Relaxed structures from a DFT study of SiHN(CH3)2 adsorbed on Mo(111)

They can include metastable forms and reference structures, such as a clean host or a free molecule. Learned potentials proposed many of the starting structures, and made any amorphous part.

A slab (C2H7Mo84NSi), relaxed in rev-vdW-DF2 with the first 42 atoms held:
95
Lattice="11.7814 0 0 -5.8907 10.203 0 0 0 27.5" pbc="T T F"
Mo 9.257 0.486 6
Mo 1.683 1.943 6
Mo 5.891 3.401 6
Mo -1.683 4.859 6
Mo 2.525 6.316 6
Mo 6.732 7.774 6
Mo -0.841 9.231 6
Mo 6.732 0.972 6.909
Mo -0.841 2.429 6.909
Mo 3.366 3.887 6.909
Mo 7.574 5.344 6.909
Mo 0 6.802 6.909
Mo 4.208 8.26 6.909
Mo -3.366 9.717 6.909
Mo 0 0 7.818
Mo 4.208 1.458 7.818
Mo 8.415 2.915 7.818
Mo 0.842 4.373 7.818
Mo 5.049 5.83 7.818
Mo -2.525 7.288 7.818
Mo 1.683 8.745 7.818
Mo 9.257 0.486 8.727
Mo 1.683 1.943 8.727
Mo 5.891 3.401 8.727
Mo -1.683 4.859 8.727
Mo 2.525 6.316 8.727
Mo 6.732 7.774 8.727
Mo -0.841 9.231 8.727
Mo 6.732 0.972 9.636
Mo -0.841 2.429 9.636
Mo 3.366 3.887 9.636
Mo 7.574 5.344 9.636
Mo 0 6.802 9.636
Mo 4.208 8.26 9.636
Mo -3.366 9.717 9.636
Mo 0 0 10.545
Mo 4.208 1.458 10.545
Mo 8.415 2.915 10.545
Mo 0.842 4.373 10.545
Mo 5.049 5.83 10.545
Mo -2.525 7.288 10.545
Mo 1.683 8.745 10.545
Mo 6.731 7.774 11.441
Mo 9.256 0.489 11.47
Mo 1.684 1.946 11.469
Mo 5.89 3.399 11.469
Mo -1.679 4.854 11.467
Mo 2.517 6.32 11.469
Mo -0.836 9.235 11.466
Mo 6.73 0.966 12.405
Mo -0.847 2.427 12.411
Mo 3.364 3.881 12.399
Mo 7.576 5.336 12.392
Mo 0.004 6.802 12.396
Mo 4.199 8.257 12.394
Mo -3.362 9.718 12.39
Mo 4.193 1.449 13.297
Mo 8.406 2.927 13.294
Mo 0.841 4.377 13.297
Mo 5.039 5.829 13.26
Mo -2.518 7.283 13.254
Mo 1.688 8.741 13.307
Mo 5.884 10.202 13.277
Mo 6.733 7.757 14.132
Mo 9.254 0.5 14.299
Mo 1.652 1.94 14.295
Mo 5.861 3.407 14.284
Mo -1.684 4.888 14.289
Mo 2.551 6.307 14.297
Mo -0.853 9.203 14.29
Mo 6.719 0.97 15.021
Mo -0.862 2.457 15.032
Mo 3.358 3.88 15.029
Mo 7.576 5.345 15.033
Mo -0.005 6.803 15.036
Mo -3.367 9.698 15.035
Mo 4.196 8.261 15.058
Mo 4.19 1.457 15.747
Mo 8.383 2.925 15.742
Mo 0.841 4.38 15.747
Mo 5.064 5.824 15.824
Mo -2.52 7.282 15.841
Mo 1.663 8.75 15.761
Mo 5.896 10.155 15.758
Si 6.638 7.825 16.665
H 5.735 6.614 17.409
N -3.683 7.531 17.794
H 7.774 5.446 18.019
H -3.345 9.61 18.045
C 8.133 6.301 18.611
C -3.236 8.676 18.616
H -2.616 6.096 18.94
H -2.175 8.556 18.894
H 7.494 6.411 19.506
H -3.841 8.745 19.538

A slab (C2H7Mo84NSi), relaxed in rev-vdW-DF2 with the first 42 atoms held:
95
Lattice="11.7814 0 0 -5.8907 10.203 0 0 0 27.5" pbc="T T F"
Mo 9.257 0.486 6
Mo 1.683 1.943 6
Mo 5.891 3.401 6
Mo -1.683 4.859 6
Mo 2.525 6.316 6
Mo 6.732 7.774 6
Mo -0.841 9.231 6
Mo 6.732 0.972 6.909
Mo -0.841 2.429 6.909
Mo 3.366 3.887 6.909
Mo 7.574 5.344 6.909
Mo 0 6.802 6.909
Mo 4.208 8.26 6.909
Mo -3.366 9.717 6.909
Mo 0 0 7.818
Mo 4.208 1.458 7.818
Mo 8.415 2.915 7.818
Mo 0.842 4.373 7.818
Mo 5.049 5.83 7.818
Mo -2.525 7.288 7.818
Mo 1.683 8.745 7.818
Mo 9.257 0.486 8.727
Mo 1.683 1.943 8.727
Mo 5.891 3.401 8.727
Mo -1.683 4.859 8.727
Mo 2.525 6.316 8.727
Mo 6.732 7.774 8.727
Mo -0.841 9.231 8.727
Mo 6.732 0.972 9.636
Mo -0.841 2.429 9.636
Mo 3.366 3.887 9.636
Mo 7.574 5.344 9.636
Mo 0 6.802 9.636
Mo 4.208 8.26 9.636
Mo -3.366 9.717 9.636
Mo 0 0 10.545
Mo 4.208 1.458 10.545
Mo 8.415 2.915 10.545
Mo 0.842 4.373 10.545
Mo 5.049 5.83 10.545
Mo -2.525 7.288 10.545
Mo 1.683 8.745 10.545
Mo 9.252 0.481 11.464
Mo 1.692 1.938 11.456
Mo 5.885 3.403 11.469
Mo -1.691 4.868 11.457
Mo 2.533 6.325 11.467
Mo 6.733 7.77 11.47
Mo -0.842 9.232 11.476
Mo -0.842 2.427 12.297
Mo 6.731 0.972 12.406
Mo 3.362 3.889 12.399
Mo 7.567 5.335 12.405
Mo 0.004 6.794 12.402
Mo 4.215 8.257 12.41
Mo -3.371 9.709 12.405
Mo 0.837 4.37 13.23
Mo -0.004 0.005 13.278
Mo 4.207 1.46 13.3
Mo 8.413 2.913 13.273
Mo 5.042 5.829 13.308
Mo -2.528 7.29 13.304
Mo 1.673 8.739 13.304
Mo 9.242 0.472 14.23
Mo 1.691 1.952 14.229
Mo -1.689 4.867 14.232
Mo 5.901 3.398 14.301
Mo 2.495 6.286 14.294
Mo 6.722 7.782 14.304
Mo -0.852 9.23 14.311
Mo -0.831 2.429 14.884
Mo 6.759 0.99 15.043
Mo 3.306 3.889 15.039
Mo 7.588 5.315 15.041
Mo 0.01 6.732 15.044
Mo 4.214 8.282 15.039
Mo -3.413 9.734 15.044
Mo 4.211 1.459 15.737
Mo 5.04 5.82 15.743
Mo -2.534 7.291 15.739
Mo 1.674 8.733 15.739
Mo -0.004 0.044 15.828
Mo 8.464 2.897 15.824
Mo 0.791 4.309 15.876
Si -1.163 2.335 17.309
H -0.492 0.937 17.702
N 0.113 3.565 17.938
H 1.705 2.171 18.081
H -1.381 5.048 18.211
C 1.255 2.978 18.675
C -0.495 4.659 18.733
H 2.021 3.748 18.863
H 0.229 5.481 18.86
H 0.92 2.569 19.646
H -0.799 4.29 19.73
